Relaxed structures from a DFT study of CHCHCHCHC adsorbed on Ru(0001)

They can include metastable forms and reference structures, such as a clean host or a free molecule. Learned potentials proposed many of the starting structures, and made any amorphous part.

A slab (C5H4Ru64), relaxed in rev-vdW-DF2 with the first 32 atoms held:
73
Lattice="10.8425 0 0 -5.4212 9.3898 0 0 0 22.5" pbc="T T F"
Ru 0 1.565 6
Ru 2.711 1.565 6
Ru 5.421 1.565 6
Ru 8.132 1.565 6
Ru -1.355 3.912 6
Ru 1.355 3.912 6
Ru 4.066 3.912 6
Ru 6.777 3.912 6
Ru -2.711 6.26 6
Ru 0 6.26 6
Ru 2.711 6.26 6
Ru 5.421 6.26 6
Ru -4.066 8.607 6
Ru -1.355 8.607 6
Ru 1.355 8.607 6
Ru 4.066 8.607 6
Ru 1.355 0.783 8.138
Ru 4.066 0.783 8.138
Ru 6.777 0.783 8.138
Ru 9.487 0.783 8.138
Ru 0 3.13 8.138
Ru 2.711 3.13 8.138
Ru 5.421 3.13 8.138
Ru 8.132 3.13 8.138
Ru -1.355 5.477 8.138
Ru 1.355 5.477 8.138
Ru 4.066 5.477 8.138
Ru 6.777 5.477 8.138
Ru -2.711 7.825 8.138
Ru 0 7.825 8.138
Ru 2.711 7.825 8.138
Ru 5.421 7.825 8.138
Ru 5.449 1.551 10.24
Ru 1.371 8.611 10.25
Ru 0.016 1.563 10.275
Ru 2.715 1.561 10.27
Ru 8.139 1.561 10.265
Ru -1.351 3.913 10.274
Ru 1.36 3.903 10.27
Ru 4.079 3.905 10.279
Ru 6.783 3.908 10.271
Ru -2.709 6.255 10.273
Ru 0.004 6.258 10.281
Ru 2.712 6.262 10.27
Ru 5.425 6.256 10.262
Ru -4.058 8.606 10.268
Ru -1.358 8.604 10.282
Ru 4.065 8.61 10.265
Ru 1.341 0.777 12.326
Ru 9.514 0.804 12.327
Ru 0 3.128 12.325
Ru 8.164 3.136 12.328
Ru 2.68 3.155 12.32
Ru 1.358 5.426 12.322
Ru -1.366 5.454 12.327
Ru 4.051 5.497 12.326
Ru 6.772 5.475 12.325
Ru -2.758 7.794 12.334
Ru 5.41 7.824 12.33
Ru 4.001 0.772 12.398
Ru 5.417 3.164 12.366
Ru -0.066 7.763 12.406
Ru 2.787 7.777 12.402
Ru 6.806 0.827 12.481
C 1.465 8.578 13.63
C 5.451 1.568 13.812
H 5.477 2.676 14.211
C 0.496 8.059 14.54
C 4.514 0.78 14.562
C -0.712 8.767 14.782
H 0.666 7.122 15.078
H 3.745 1.27 15.168
H -1.491 8.246 15.348

A slab (C5H4Ru64), relaxed in rev-vdW-DF2 with the first 32 atoms held:
73
Lattice="10.8425 0 0 -5.4212 9.3898 0 0 0 22.5" pbc="T T F"
Ru 0 1.565 6
Ru 2.711 1.565 6
Ru 5.421 1.565 6
Ru 8.132 1.565 6
Ru -1.355 3.912 6
Ru 1.355 3.912 6
Ru 4.066 3.912 6
Ru 6.777 3.912 6
Ru -2.711 6.26 6
Ru 0 6.26 6
Ru 2.711 6.26 6
Ru 5.421 6.26 6
Ru -4.066 8.607 6
Ru -1.355 8.607 6
Ru 1.355 8.607 6
Ru 4.066 8.607 6
Ru 1.355 0.783 8.138
Ru 4.066 0.783 8.138
Ru 6.777 0.783 8.138
Ru 9.487 0.783 8.138
Ru 0 3.13 8.138
Ru 2.711 3.13 8.138
Ru 5.421 3.13 8.138
Ru 8.132 3.13 8.138
Ru -1.355 5.477 8.138
Ru 1.355 5.477 8.138
Ru 4.066 5.477 8.138
Ru 6.777 5.477 8.138
Ru -2.711 7.825 8.138
Ru 0 7.825 8.138
Ru 2.711 7.825 8.138
Ru 5.421 7.825 8.138
Ru -2.685 6.243 10.239
Ru 0.004 6.244 10.25
Ru 0.01 1.553 10.275
Ru 2.716 1.559 10.268
Ru 5.426 1.566 10.273
Ru 8.133 1.561 10.274
Ru -1.349 3.909 10.265
Ru 1.352 3.912 10.265
Ru 4.071 3.911 10.262
Ru 6.783 3.909 10.271
Ru 2.709 6.257 10.27
Ru 5.434 6.252 10.279
Ru -4.06 8.606 10.27
Ru -1.353 8.611 10.282
Ru 1.358 8.605 10.281
Ru 4.077 8.608 10.27
Ru 1.352 0.797 12.326
Ru 4.069 0.839 12.334
Ru 6.791 0.803 12.327
Ru 9.489 0.784 12.325
Ru -0.006 3.096 12.327
Ru 2.706 3.14 12.33
Ru 5.42 3.135 12.324
Ru 8.142 3.098 12.328
Ru 4.041 5.481 12.326
Ru 2.756 7.848 12.322
Ru 5.384 7.839 12.32
Ru 1.435 5.436 12.402
Ru 6.744 5.464 12.366
Ru -2.734 7.886 12.398
Ru 0.02 7.913 12.407
Ru -1.38 5.429 12.481
C 0.08 6.179 13.63
C -2.699 6.232 13.811
H 7.197 5.657 14.212
C 0.045 7.278 14.54
C -2.484 7.438 14.561
C -1.172 7.97 14.781
H 0.941 7.599 15.077
H -3.293 7.86 15.166
H -1.111 8.905 15.348

A slab (C5H4Ru64), relaxed in rev-vdW-DF2 with the first 32 atoms held:
73
Lattice="10.8425 0 0 -5.4212 9.3898 0 0 0 22.5" pbc="T T F"
Ru 0 1.565 6
Ru 2.711 1.565 6
Ru 5.421 1.565 6
Ru 8.132 1.565 6
Ru -1.355 3.912 6
Ru 1.355 3.912 6
Ru 4.066 3.912 6
Ru 6.777 3.912 6
Ru -2.711 6.26 6
Ru 0 6.26 6
Ru 2.711 6.26 6
Ru 5.421 6.26 6
Ru -4.066 8.607 6
Ru -1.355 8.607 6
Ru 1.355 8.607 6
Ru 4.066 8.607 6
Ru 1.355 0.783 8.138
Ru 4.066 0.783 8.138
Ru 6.777 0.783 8.138
Ru 9.487 0.783 8.138
Ru 0 3.13 8.138
Ru 2.711 3.13 8.138
Ru 5.421 3.13 8.138
Ru 8.132 3.13 8.138
Ru -1.355 5.477 8.138
Ru 1.355 5.477 8.138
Ru 4.066 5.477 8.138
Ru 6.777 5.477 8.138
Ru -2.711 7.825 8.138
Ru 0 7.825 8.138
Ru 2.711 7.825 8.138
Ru 5.421 7.825 8.138
Ru -4.056 8.606 10.245
Ru 1.352 8.593 10.223
Ru 0.005 1.554 10.276
Ru 2.712 1.567 10.274
Ru 5.417 1.564 10.267
Ru 8.147 1.57 10.267
Ru -1.346 3.909 10.27
Ru 1.357 3.897 10.275
Ru 4.078 3.899 10.277
Ru 6.782 3.908 10.27
Ru 2.703 6.247 10.268
Ru -2.703 6.26 10.266
Ru 0.008 6.268 10.272
Ru 5.428 6.266 10.273
Ru -1.332 8.596 10.278
Ru 4.07 8.599 10.273
Ru 1.379 0.786 12.321
Ru 4.031 0.794 12.328
Ru 6.785 0.841 12.338
Ru 0.004 3.137 12.329
Ru 2.713 3.121 12.332
Ru 5.422 3.13 12.329
Ru 8.14 3.175 12.326
Ru 1.345 5.425 12.33
Ru 4.066 5.438 12.32
Ru -1.348 5.491 12.338
Ru 6.791 5.478 12.328
Ru -2.694 7.822 12.329
Ru 9.512 0.831 12.441
Ru -0.045 7.806 12.44
Ru 2.774 7.755 12.433
Ru 5.407 7.788 12.393
C 1.375 8.573 13.623
C 4.111 7.896 14.024
C 7.084 0.306 14.453
C 4.186 9.286 14.49
C 8.467 0.734 14.636
H 4.227 7.1 14.779
H 10.501 0.216 15.042
H 6.325 0.763 15.095
H 8.611 1.677 15.173
